Relaxed structures from a DFT study of an O vacancy near the interface of SiO2 on 4H-SiC(1-100)

They can include metastable forms and reference structures, such as a clean host or a free molecule. Learned potentials proposed many of the starting structures, and made any amorphous part.

A periodic cell (C80H4O68Si112, charge -1, net moment 1 μB), relaxed in r2SCAN:
264
Lattice="12.3112 0 0 0 10.0772 0 -0.1149 0.7693 25.09" pbc="T T T"
Si 7.609 5.162 0.219
Si 4.52 5.291 0.204
C 7.704 7.075 0.234
C 1.467 7.185 0.22
C 4.568 7.192 0.207
H 3.024 10.021 0.169
Si 10.712 5.159 0.307
Si 1.468 5.298 0.304
C 10.684 7.055 0.276
Si 6.075 2.691 1.136
Si 12.276 2.663 1.147
Si 3.012 2.79 1.123
C 6.058 4.577 1.085
C 12.27 4.551 1.149
Si 3.028 7.768 1.13
Si 6.123 7.77 1.083
Si 12.242 7.766 1.122
Si 9.173 2.712 1.232
C 9.146 4.556 1.153
C 3.014 4.679 1.197
Si 9.183 7.764 1.177
C 3.023 9.638 1.199
C 12.216 9.646 1.183
C 6.149 9.656 1.166
C 9.175 9.662 1.177
Si 1.478 0.202 2.032
Si 4.576 0.207 2.018
C 1.507 2.097 2.029
C 4.533 2.105 2.013
Si 7.648 0.195 2.084
Si 10.707 0.193 2.088
C 7.619 2.092 2.068
C 10.732 2.088 2.076
Si 6.095 5.221 2.889
Si 9.174 5.222 2.921
Si 12.262 5.21 2.928
C 3.029 7.146 2.926
C 6.128 7.12 2.881
C 9.196 7.119 2.941
C 12.257 7.112 2.907
Si 3.027 5.258 2.95
Si 1.497 2.715 3.811
Si 4.556 2.716 3.799
Si 7.639 2.713 3.826
Si 10.732 2.711 3.834
C 1.49 4.605 3.838
C 4.568 4.606 3.817
C 7.636 4.601 3.811
C 10.719 4.599 3.821
Si 7.652 7.743 3.81
Si 10.734 7.741 3.822
Si 1.488 7.754 3.807
Si 4.583 7.758 3.788
C 1.483 9.643 3.817
C 4.58 9.647 3.807
C 7.657 9.632 3.848
C 10.725 9.629 3.85
Si 3.033 0.191 4.694
Si 6.112 0.193 4.705
Si 9.193 0.189 4.73
Si 12.268 0.192 4.718
C 3.028 2.088 4.702
C 6.1 2.088 4.694
C 9.19 2.087 4.719
C 12.27 2.089 4.715
Si 1.493 5.234 5.611
Si 4.578 5.234 5.587
Si 7.653 5.233 5.588
Si 10.732 5.233 5.596
C 1.496 7.129 5.6
C 4.586 7.131 5.579
C 7.663 7.126 5.592
C 10.741 7.124 5.604
Si 3.033 2.712 6.472
Si 6.115 2.712 6.46
Si 9.201 2.713 6.492
Si 12.269 2.714 6.486
C 3.041 4.603 6.497
C 6.113 4.599 6.47
C 9.199 4.603 6.487
C 12.262 4.603 6.503
Si 3.047 7.749 6.478
Si 12.273 7.75 6.498
Si 6.127 7.752 6.471
Si 9.204 7.751 6.487
C 3.038 9.638 6.478
C 6.124 9.64 6.481
C 9.208 9.639 6.504
C 12.274 9.638 6.497
C 4.58 2.086 7.332
C 1.49 2.087 7.365
C 7.656 2.088 7.357
C 10.744 2.095 7.4
Si 1.501 10.269 7.375
Si 4.582 10.267 7.353
Si 7.666 10.271 7.37
Si 10.747 10.274 7.396
Si 6.121 5.231 8.236
C 6.144 7.124 8.243
Si 3.051 5.23 8.283
Si 9.208 5.235 8.266
Si 12.262 5.233 8.284
C -0.036 7.126 8.287
C 3.059 7.125 8.269
C 9.214 7.129 8.268
Si 1.488 2.705 9.136
Si 4.591 2.712 9.086
Si 7.662 2.715 9.126
C 7.655 4.603 9.104
Si 4.622 7.739 9.14
Si 7.677 7.756 9.148
C 4.596 9.624 9.123
C 7.681 9.641 9.145
Si 10.753 2.72 9.189
C 1.49 4.595 9.156
C 4.608 4.601 9.172
C 10.729 4.612 9.215
Si 1.515 7.75 9.156
Si 10.735 7.756 9.183
C 1.506 9.636 9.157
C 10.762 9.645 9.178
C 3.053 2.055 9.928
C 6.109 2.079 9.968
C 9.197 2.087 10.023
Si 3.063 10.235 10.014
Si 6.13 10.271 9.996
Si 9.221 10.281 10.045
C -0.012 2.104 10.117
Si -0.013 10.277 10.09
Si 1.494 5.241 10.925
Si 7.653 5.242 10.853
C 1.527 7.132 10.936
C 4.672 7.12 10.926
C 7.689 7.141 10.932
Si 4.656 5.226 10.987
Si 10.729 5.264 11.023
C 10.725 7.157 10.991
Si 3.046 2.705 11.631
Si 6.073 2.685 11.726
Si 9.217 2.693 11.795
C 3.044 4.594 11.752
C 9.131 4.569 11.778
Si 3.121 7.706 11.776
Si -0.019 7.769 11.816
Si 6.183 7.806 11.828
C 3.087 9.576 11.798
C 6.148 9.681 11.762
C 9.236 9.701 11.833
Si -0.004 2.76 11.938
C 6.217 4.559 11.874
C -0.034 4.655 11.933
Si 9.189 7.824 11.864
C 0.005 9.632 11.888
C 4.525 2.096 12.612
C 7.614 2.12 12.632
C 1.623 2.055 12.672
C 10.741 2.094 12.717
Si 1.593 10.224 12.718
Si 4.605 10.281 12.662
Si 7.662 10.332 12.668
Si 10.785 10.298 12.784
O 8.717 4.94 13.154
O 3.3 6.935 13.226
O 12.242 7.106 13.316
Si 7.176 4.45 13.549
Si 3.011 5.344 13.46
O 6.399 7.488 13.454
O 8.994 7.561 13.49
Si 0.096 5.508 13.622
H 10.669 2.478 13.744
O 7.324 2.831 13.89
O 2.136 2.538 13.969
H 4.649 9.815 14.062
Si 3.782 2.784 14.159
O 1.582 5.262 14.195
O 1.803 9.729 14.249
O 7.627 9.717 14.178
O 4.027 4.414 14.332
Si 7.677 8.086 14.321
O 10.898 9.83 14.344
O 11.413 5.062 14.807
O 6.719 5.113 14.913
O 4.223 2.091 15.521
O 2.913 7.728 15.734
Si 1.873 8.982 15.694
O 7.704 7.806 15.904
O 0.333 8.511 15.95
Si 11.293 9.415 15.867
Si 11.406 4.723 16.396
Si 6.223 5.132 16.458
O 5.171 6.364 16.526
O 10.048 8.674 16.537
O 11.057 3.146 16.552
O 11.635 0.644 16.742
O 2.386 10.042 16.818
Si 4.077 7.492 16.875
Si 4.291 2.81 16.977
O 5.613 3.724 16.983
O 0.557 4.963 17.095
O 10.23 5.567 17.089
O 4.731 8.982 17.121
O 3.095 3.888 17.179
Si 8.573 8.429 17.167
O 7.555 5.24 17.329
Si 11.815 2.043 17.465
O 1.057 2.456 17.617
O 7.92 9.824 17.723
Si 1.625 3.963 17.83
Si 3.702 10.074 17.806
O 4.255 1.524 17.969
Si 8.919 5.677 18.044
O 3.281 7.058 18.207
O 8.727 7.275 18.305
Si 8.8 0.882 18.574
O 11.27 2.088 18.98
O 9.14 4.678 19.299
O 3.317 9.479 19.259
O 1.794 4.358 19.382
O 8.169 2.127 19.499
O 9.687 9.921 19.472
Si 3.097 7.882 19.608
O 1.541 7.737 20.013
Si 8.778 3.444 20.317
O 11.324 8.041 20.538
Si 11.422 2.122 20.598
O 4.063 7.272 20.707
Si 10.491 9.423 20.773
Si 1.244 4.338 20.901
Si 0.388 7.314 21.035
Si 5.726 7.688 21
O 10.096 2.89 21.085
O 0.378 2.979 21.094
O 0.338 5.68 21.11
O 11.495 10.669 21.134
O 6.375 6.141 21.377
O 7.917 4.098 21.516
O 2.501 4.191 21.94
O 9.378 9.162 21.915
Si 7.606 5.559 22.187
O 8.913 6.583 22.215
O 0.662 7.878 22.518
O 5.424 8.075 22.644
Si 9.135 7.994 22.993
O 2.922 9.007 23.147
Si 2.771 4.525 23.494
Si 1.396 8.786 23.611
Si 4.471 8.855 23.608
O 0.726 10.289 23.673
O 4.995 10.425 23.714
O 4.114 5.413 23.799
O 7.367 5.353 23.802
O 7.635 0.94 23.863
O 10.474 0.88 23.893
O 1.466 5.418 23.904
O 10.487 8.114 23.933
H 10.613 5.481 23.991
O 7.85 8.324 23.958
Si 6.15 1.098 24.542
Si 11.965 1.043 24.554
Si 9.053 1.227 24.599
O 2.85 3.266 24.57
O -0.105 2.663 24.761
O 5.913 2.708 24.757
O 9.085 2.847 24.824

A periodic cell (C80H4O68Si112, charge -1, net moment 1 μB), relaxed in r2SCAN:
264
Lattice="12.3112 0 0 0 10.0772 0 -0.1149 0.7693 25.09" pbc="T T T"
Si 7.614 5.149 0.214
Si 4.511 5.264 0.239
C 7.714 7.061 0.217
C 1.463 7.171 0.25
C 4.559 7.168 0.236
H 3.013 10.005 0.175
Si 10.721 5.149 0.328
Si 1.464 5.284 0.323
C 10.696 7.042 0.327
Si 6.074 2.666 1.13
Si 3.007 2.771 1.135
C 6.063 4.557 1.083
Si 6.132 7.755 1.087
Si 9.172 2.698 1.233
Si 12.276 2.65 1.159
C 9.145 4.542 1.152
C 12.273 4.537 1.168
C 3.008 4.661 1.215
Si 3.019 7.754 1.158
Si 9.184 7.754 1.189
Si 12.244 7.757 1.16
C 3.022 9.624 1.206
C 6.147 9.638 1.165
C 12.216 9.637 1.193
C 9.176 9.652 1.179
Si 1.476 0.192 2.042
Si 4.576 0.195 2.023
C 1.506 2.084 2.04
C 4.533 2.092 2.015
Si 7.649 0.182 2.085
Si 10.706 0.183 2.094
C 7.616 2.079 2.067
C 10.729 2.078 2.079
Si 6.099 5.207 2.894
Si 9.172 5.213 2.925
Si 12.263 5.201 2.945
C 3.029 7.134 2.943
C 6.132 7.107 2.881
C 9.192 7.109 2.949
C 12.261 7.102 2.932
Si 3.025 5.246 2.967
Si 1.497 2.707 3.821
Si 4.557 2.707 3.803
Si 7.638 2.704 3.828
Si 10.729 2.704 3.838
C 4.571 4.597 3.82
C 7.637 4.591 3.813
C 10.717 4.591 3.826
Si 1.489 7.747 3.827
Si 4.586 7.749 3.795
Si 7.652 7.734 3.818
Si 10.731 7.734 3.834
C 1.484 9.635 3.824
C 4.581 9.638 3.808
C 7.655 9.623 3.847
C 1.49 4.596 3.851
C 10.723 9.622 3.855
Si 3.034 0.185 4.699
Si 6.113 0.187 4.707
Si 9.191 0.183 4.733
Si 12.267 0.187 4.723
C 3.03 2.081 4.705
C 6.1 2.081 4.695
C 9.187 2.081 4.72
C 12.268 2.083 4.717
Si 1.493 5.23 5.622
Si 4.58 5.229 5.593
Si 7.653 5.228 5.593
Si 10.73 5.229 5.602
C 1.498 7.125 5.612
C 4.589 7.126 5.582
C 7.663 7.121 5.596
C 10.739 7.12 5.61
Si 3.034 2.711 6.475
Si 6.117 2.709 6.463
Si 9.2 2.711 6.494
Si 12.268 2.712 6.489
C 3.043 4.601 6.5
C 6.114 4.597 6.472
C 9.198 4.6 6.49
C 12.26 4.601 6.506
Si 3.05 7.747 6.485
Si 9.202 7.749 6.493
Si 12.272 7.748 6.505
Si 6.128 7.75 6.476
C 3.04 9.636 6.479
C 6.125 9.637 6.48
C 9.206 9.637 6.504
C 12.273 9.636 6.498
C 4.582 2.085 7.332
C 1.49 2.087 7.363
C 7.656 2.088 7.358
C 10.742 2.095 7.4
Si 1.502 10.27 7.374
Si 4.584 10.267 7.354
Si 7.665 10.271 7.373
Si 10.745 10.274 7.396
Si 6.123 5.234 8.24
C 6.146 7.126 8.244
Si 3.053 5.232 8.287
Si 9.207 5.238 8.27
Si 12.261 5.235 8.288
C -0.037 7.128 8.289
C 3.062 7.127 8.272
C 9.213 7.131 8.27
Si 1.488 2.709 9.134
Si 4.594 2.716 9.087
Si 7.662 2.719 9.129
C 7.656 4.607 9.107
Si 4.626 7.744 9.143
C 4.6 9.628 9.119
C 7.681 9.646 9.144
Si 10.751 2.725 9.191
C 1.49 4.6 9.154
C 4.61 4.605 9.172
C 10.728 4.616 9.216
Si 1.516 7.754 9.155
Si 7.677 7.76 9.153
Si 10.735 7.76 9.185
C 1.506 9.641 9.15
C 10.76 9.649 9.173
C 3.055 2.062 9.921
C 6.11 2.086 9.969
C 9.197 2.093 10.024
Si 3.066 10.241 10.006
Si 6.131 10.277 9.999
Si 9.221 10.288 10.046
C -0.012 2.111 10.111
Si -0.015 10.283 10.08
Si 1.493 5.25 10.923
Si 7.653 5.251 10.858
C 1.528 7.14 10.93
C 4.677 7.129 10.926
C 7.69 7.149 10.933
Si 4.658 5.236 10.989
Si 10.728 5.273 11.026
C 10.725 7.166 10.989
Si 3.049 2.717 11.622
Si 6.075 2.697 11.728
C 3.044 4.604 11.744
Si 9.217 2.702 11.799
C 9.131 4.579 11.781
Si 3.122 7.716 11.768
Si -0.018 7.78 11.812
Si 6.188 7.816 11.838
C 3.089 9.587 11.783
C 6.148 9.69 11.762
C 9.236 9.712 11.829
Si -0.005 2.773 11.933
C 6.216 4.571 11.877
C -0.034 4.666 11.93
Si 9.19 7.835 11.866
C 0.003 9.643 11.868
C 4.525 2.107 12.603
C 7.614 2.133 12.635
C 1.624 2.073 12.655
C 10.744 2.103 12.713
Si 1.589 10.245 12.683
Si 4.604 10.292 12.656
Si 7.664 10.343 12.671
Si 10.787 10.307 12.777
O 8.716 4.951 13.155
O 3.299 6.943 13.214
O 12.248 7.118 13.31
Si 3.009 5.356 13.451
O 6.411 7.5 13.458
O 9.002 7.57 13.485
Si 7.175 4.468 13.56
Si 0.095 5.52 13.624
H 10.674 2.482 13.743
O 7.317 2.846 13.891
O 2.138 2.546 13.955
Si 3.784 2.799 14.148
H 4.639 9.827 14.057
O 1.584 5.273 14.191
O 7.634 9.727 14.174
O 1.791 9.761 14.207
O 4.031 4.43 14.316
Si 7.693 8.096 14.337
O 10.917 9.83 14.325
O 11.41 5.073 14.8
O 6.723 5.141 14.922
O 4.234 2.126 15.515
Si 1.879 9.028 15.647
O 2.95 7.799 15.66
O 7.73 7.818 15.91
O 0.361 8.532 15.932
Si 11.301 9.414 15.856
Si 11.378 4.729 16.392
O 11.044 3.15 16.528
Si 6.229 5.186 16.47
O 5.162 6.415 16.54
O 10.091 8.614 16.493
O 11.618 0.654 16.714
O 2.396 10.116 16.736
Si 4.063 7.549 16.834
Si 4.282 2.873 16.96
O 5.595 3.788 16.983
O 3.075 3.942 17.144
O 0.525 4.981 17.104
O 10.199 5.572 17.066
Si 8.613 8.497 17.172
O 4.712 9.027 17.154
Si 11.807 2.047 17.443
O 7.533 5.296 17.37
O 1.058 2.469 17.561
O 7.991 9.877 17.684
Si 1.606 3.974 17.806
Si 3.674 10.16 17.757
O 4.228 1.596 17.961
Si 8.919 5.724 18.062
O 3.158 7.139 18.122
O 8.746 7.32 18.311
O 11.293 2.099 18.951
O 3.19 9.585 19.197
O 9.155 4.76 19.337
O 8.24 2.191 19.386
O 1.806 4.35 19.367
Si 7.975 10.469 19.362
Si 3.161 7.988 19.506
O 9.652 9.918 19.492
Si 8.813 3.418 20.247
O 4.542 7.578 20.227
O 1.83 7.645 20.316
O 11.488 8.075 20.441
Si 11.419 2.104 20.558
Si 10.542 9.41 20.701
Si 1.239 4.31 20.881
O 10.131 2.91 21.072
O 0.394 2.952 21.075
O 0.353 5.667 21.102
Si 0.453 7.297 21.075
O 11.536 10.659 21.11
O 6.636 6.242 21.309
O 7.974 4.071 21.514
Si 5.13 6.8 21.515
O 2.498 4.186 21.944
O 9.509 9.075 21.916
Si 7.779 5.511 22.198
O 9.075 6.512 22.29
O 0.596 7.84 22.589
O 5.3 7.933 22.671
Si 9.219 7.967 23.015
O 2.897 8.951 23.153
Si 2.75 4.498 23.503
Si 1.362 8.762 23.643
Si 4.426 8.817 23.663
O 0.74 10.281 23.693
O 5.042 10.337 23.687
O 4.107 5.383 23.827
O 7.355 5.36 23.779
O 7.644 0.908 23.867
O 10.481 0.877 23.896
O 1.465 5.411 23.92
O 7.869 8.268 23.921
H 10.642 5.484 24.01
O 10.523 8.139 24.002
Si 6.16 1.062 24.538
Si 11.967 1.036 24.56
Si 9.06 1.215 24.598
O 2.839 3.245 24.581
O -0.1 2.654 24.772
O 5.901 2.671 24.751
O 9.075 2.836 24.823

A periodic cell (C80H4O68Si112, charge -2), relaxed in r2SCAN:
264
Lattice="12.3112 0 0 0 10.0772 0 -0.1149 0.7693 25.09" pbc="T T T"
Si 7.622 5.149 0.199
Si 4.533 5.29 0.203
C 7.715 7.065 0.227
C 1.481 7.177 0.225
C 4.58 7.19 0.21
H 3.034 10.014 0.168
Si 10.724 5.153 0.3
Si 1.482 5.29 0.299
C 10.695 7.049 0.267
Si 6.088 2.689 1.136
Si 12.288 2.658 1.146
Si 3.026 2.787 1.11
C 12.282 4.546 1.147
C 6.073 4.573 1.082
C 9.158 4.55 1.149
Si 3.04 7.762 1.13
Si 6.136 7.764 1.08
Si 12.253 7.76 1.117
Si 9.185 2.707 1.231
C 3.027 4.676 1.198
Si 9.193 7.756 1.171
C 3.034 9.633 1.199
C 12.227 9.64 1.185
C 6.161 9.651 1.167
C 9.183 9.655 1.178
Si 1.489 0.198 2.029
Si 4.588 0.203 2.015
C 1.521 2.093 2.025
C 4.544 2.101 2.011
Si 7.659 0.19 2.084
Si 10.718 0.186 2.085
C 7.631 2.088 2.07
C 10.743 2.083 2.076
Si 6.108 5.217 2.885
Si 9.184 5.217 2.916
Si 12.272 5.205 2.925
Si 3.038 5.254 2.949
C 3.04 7.141 2.927
C 6.139 7.116 2.881
C 9.207 7.113 2.939
C 12.266 7.106 2.905
Si 1.509 2.71 3.808
Si 4.566 2.712 3.796
Si 7.65 2.709 3.826
Si 10.742 2.706 3.832
C 1.5 4.601 3.838
C 4.58 4.602 3.816
C 7.647 4.597 3.81
C 10.729 4.594 3.82
Si 1.498 7.749 3.805
Si 7.663 7.737 3.808
Si 10.744 7.735 3.821
Si 4.594 7.753 3.787
C 1.494 9.638 3.815
C 4.59 9.643 3.805
C 7.667 9.627 3.847
C 10.735 9.624 3.849
Si 3.044 0.186 4.692
Si 6.122 0.189 4.703
Si 9.203 0.184 4.729
Si 12.278 0.187 4.716
C 3.039 2.083 4.701
C 6.11 2.084 4.694
C 9.2 2.082 4.719
C 12.282 2.085 4.713
Si 1.502 5.229 5.611
Si 4.588 5.229 5.587
Si 7.662 5.228 5.588
Si 10.741 5.228 5.596
C 1.506 7.124 5.599
C 4.596 7.126 5.578
C 7.673 7.121 5.591
C 10.749 7.119 5.603
Si 3.042 2.708 6.472
Si 6.125 2.707 6.46
Si 9.211 2.709 6.492
Si 12.28 2.709 6.485
C 3.051 4.599 6.497
C 6.122 4.595 6.471
C 9.208 4.598 6.488
C 12.27 4.599 6.503
Si -0.029 7.745 6.498
Si 3.056 7.744 6.478
Si 6.135 7.747 6.471
Si 9.212 7.746 6.488
C -0.027 9.634 6.494
C 3.048 9.633 6.474
C 6.132 9.636 6.477
C 9.217 9.635 6.502
C 4.589 2.082 7.332
C 1.5 2.083 7.364
C 7.665 2.084 7.357
C 10.754 2.091 7.398
Si 1.512 10.264 7.372
Si 4.591 10.262 7.352
Si 7.673 10.266 7.367
Si 10.757 10.269 7.393
Si 6.129 5.227 8.241
C 6.151 7.12 8.242
Si 3.059 5.225 8.287
Si 9.215 5.231 8.27
Si 12.27 5.228 8.287
C -0.028 7.121 8.285
C 3.067 7.12 8.268
C 9.22 7.125 8.267
Si 1.497 2.7 9.138
Si 4.599 2.708 9.089
Si 7.669 2.712 9.129
C 7.662 4.599 9.109
Si 4.63 7.735 9.143
Si 7.683 7.751 9.15
C 1.517 9.632 9.149
C 4.604 9.62 9.118
C 7.687 9.637 9.137
Si 10.762 2.716 9.191
C 1.498 4.591 9.157
C 4.616 4.598 9.175
C 10.736 4.607 9.217
Si 1.523 7.745 9.157
Si 10.743 7.751 9.184
C 10.771 9.64 9.17
C 3.063 2.053 9.928
C 6.116 2.077 9.97
C 9.206 2.084 10.022
Si 3.072 10.231 10.014
Si 6.137 10.268 9.995
Si 9.228 10.277 10.035
C -0.005 2.098 10.114
Si 0 10.271 10.084
Si 1.497 5.234 10.931
Si 7.656 5.237 10.865
C 1.534 7.126 10.933
C 4.679 7.117 10.929
C 7.692 7.135 10.93
Si 4.661 5.223 10.998
Si 10.735 5.258 11.032
C 10.73 7.152 10.988
Si 3.055 2.703 11.637
Si 6.078 2.685 11.734
Si 9.228 2.687 11.801
C 3.048 4.591 11.755
C 9.136 4.564 11.788
Si 3.125 7.703 11.777
Si -0.012 7.761 11.819
Si 6.191 7.803 11.837
C 3.096 9.573 11.792
C 6.153 9.677 11.755
C 9.238 9.694 11.808
Si 0 2.753 11.942
C -0.03 4.646 11.935
C 6.221 4.558 11.888
Si 9.192 7.82 11.861
C 0.021 9.625 11.869
C 4.532 2.094 12.619
C 7.622 2.117 12.625
C 1.631 2.054 12.667
C 10.749 2.075 12.719
Si 1.602 10.225 12.718
Si 4.613 10.279 12.663
Si 7.672 10.331 12.651
Si 10.79 10.274 12.758
O 8.719 4.931 13.164
O 3.299 6.931 13.224
O 12.242 7.089 13.31
Si 3.006 5.342 13.47
O 6.408 7.49 13.461
O 8.988 7.555 13.479
Si 7.184 4.44 13.583
Si 0.083 5.492 13.646
H 10.683 2.444 13.753
O 7.331 2.814 13.888
O 2.142 2.546 13.957
H 4.662 9.805 14.059
Si 3.784 2.784 14.174
O 1.579 5.26 14.2
O 1.84 9.75 14.243
O 7.636 9.727 14.157
O 4.031 4.417 14.331
Si 7.689 8.1 14.33
O 10.882 9.691 14.257
O 11.387 5.023 14.796
O 6.741 5.07 14.967
O 4.226 2.106 15.539
O 2.957 7.768 15.724
Si 1.894 9.006 15.698
Si 11.326 9.374 15.803
O 7.726 7.867 15.912
O 0.377 8.479 15.901
Si 11.275 4.709 16.409
O 11.646 0.674 16.506
Si 6.195 5.154 16.506
O 5.191 6.425 16.49
O 10.141 8.555 16.487
O 10.758 3.201 16.597
O 2.396 10.051 16.832
Si 4.101 7.537 16.879
Si 4.184 2.833 17.006
O 5.465 3.812 17.037
O 10.127 5.674 17
O 0.408 4.942 17.139
Si 8.659 8.51 17.142
O 4.75 9.024 17.145
O 2.888 3.769 17.179
O 0.711 2.392 17.433
O 7.49 5.265 17.43
Si 11.34 1.942 17.523
O 8.211 10.008 17.581
Si 1.378 3.784 17.804
Si 3.7 10.097 17.83
O 4.23 1.547 17.999
Si 8.895 5.763 18.052
O 3.317 7.082 18.212
O 8.69 7.364 18.304
Si 9.234 1.02 18.406
O 11.469 2.265 19.18
O 8.431 2.22 19.332
O 9.224 4.808 19.322
O 3.324 9.492 19.282
O 1.621 4.133 19.385
O 9.8 9.946 19.469
Si 3.104 7.894 19.614
O 1.547 7.745 20.009
Si 8.875 3.5 20.267
O 11.348 8.065 20.598
O 4.052 7.283 20.734
Si 11.445 2.181 20.766
Si 10.517 9.461 20.8
Si 1.22 4.291 20.934
Si 0.406 7.308 21.039
Si 5.722 7.682 20.996
O 0.366 5.679 21.105
O 10.105 2.977 21.201
O 11.478 10.705 21.269
O 0.37 2.999 21.423
O 7.904 4.112 21.431
O 6.355 6.143 21.403
O 2.555 4.234 21.909
O 9.368 9.165 21.912
Si 7.61 5.54 22.157
O 8.91 6.576 22.211
O 0.705 7.848 22.533
O 5.446 8.096 22.647
Si 9.139 7.991 22.975
O 2.938 9.018 23.161
Si 2.794 4.53 23.469
Si 1.413 8.777 23.613
Si 4.486 8.861 23.609
O 0.743 10.278 23.687
O 4.998 10.434 23.725
O 7.389 5.325 23.788
O 4.133 5.419 23.8
O 7.644 0.937 23.865
O 10.485 0.869 23.909
O 1.484 5.407 23.905
O 10.494 8.102 23.925
H 10.626 5.468 23.987
O 7.864 8.328 23.961
Si 6.162 1.098 24.543
Si 11.979 1.038 24.552
Si 9.063 1.221 24.598
O 2.873 3.271 24.558
O -0.094 2.655 24.766
O 5.928 2.708 24.759
O 9.095 2.84 24.826
